Relaxed point defects in AlGa7N8 (P3m1)

Each is one defect in a periodic cell, named by the atoms that it adds and removes. Nearby atoms may have rearranged, and its site needn't be the most stable one. Unless it was free, the lattice is the bulk crystal's, which may come from another functional.

One Al vacancy (Al5Ga42N48, net moment 3 μB), relaxed in r2SCAN+rVV10:
95
Lattice="0 0 10.3032 9.4993 5.4844 0 -9.4993 5.4844 0" pbc="T T T"
Ga -1.607 2.742 0.013
Ga 1.608 2.742 0.013
Ga -6.32 5.505 0.013
Al -3.166 5.484 0
Al 3.167 5.484 0
Ga 6.321 5.505 0.013
Ga -1.571 8.205 0.013
Ga 1.572 8.205 0.013
N -4.753 2.744 1.946
N 4.755 2.744 1.946
N -3.166 5.484 1.891
N 0.001 5.479 1.946
N 3.167 5.484 1.891
N -1.59 2.751 1.951
N 1.591 2.751 1.951
N -6.321 5.486 1.951
N 6.322 5.486 1.951
N -1.587 8.215 1.951
N 1.588 8.215 1.951
N 0 0 2.098
Ga -3.169 1.83 2.582
Ga 0.001 1.849 2.562
Ga 3.171 1.83 2.582
Ga -7.898 4.56 2.562
Ga -4.735 4.573 2.58
Ga -1.592 4.581 2.58
Ga 1.593 4.581 2.58
Ga 4.736 4.573 2.58
Ga 7.898 4.56 2.562
Ga -3.171 7.299 2.58
Ga 0.001 7.308 2.582
Ga 3.172 7.299 2.58
N -3.169 1.83 4.52
N 0.001 1.801 4.529
N 3.171 1.83 4.52
N -7.939 4.584 4.529
N -4.711 4.589 4.531
N -1.617 4.593 4.531
N 1.619 4.593 4.531
N 4.713 4.589 4.531
N 7.94 4.583 4.529
N -3.169 7.27 4.531
N 0.001 7.308 4.52
N 3.17 7.27 4.531
Al 0.001 0 5.114
Ga -1.584 2.747 5.147
Ga 1.585 2.747 5.147
Ga -6.327 5.483 5.147
Ga 6.328 5.483 5.147
Ga -1.586 8.223 5.147
Ga 1.588 8.223 5.147
Ga -4.754 2.745 5.155
Ga 4.755 2.745 5.155
Al -3.166 5.484 5.152
Ga 0.001 5.478 5.155
Al 3.167 5.484 5.152
N 0.001 0 7.02
N -3.166 5.484 7.042
N 3.167 5.484 7.042
N -4.756 2.746 7.102
N -1.586 2.742 7.09
N 1.587 2.742 7.09
N 4.757 2.746 7.102
N -6.331 5.487 7.09
N 0.001 5.476 7.102
N 6.332 5.487 7.09
N -1.581 8.224 7.09
N 1.582 8.224 7.09
Ga -3.168 1.829 7.726
Ga 0.001 1.805 7.707
Ga 3.169 1.829 7.726
Ga -7.935 4.581 7.707
Ga -4.745 4.578 7.73
Ga -1.592 4.57 7.73
Ga 1.593 4.57 7.73
Ga 4.746 4.578 7.73
Ga 7.936 4.581 7.707
Ga -3.161 7.304 7.73
Ga 0.001 7.309 7.726
Ga 3.162 7.304 7.73
N 0.001 1.994 9.612
N -7.771 4.487 9.612
N 7.773 4.487 9.612
N -3.179 1.835 9.671
N 3.18 1.835 9.671
N -4.708 4.593 9.683
N -1.623 4.594 9.683
N 1.625 4.594 9.683
N 4.709 4.593 9.683
N -3.167 7.265 9.683
N 0.001 7.297 9.671
N 3.168 7.265 9.683
Ga -4.764 2.751 10.301
Ga 4.766 2.751 10.301
Ga 0.001 5.467 10.301
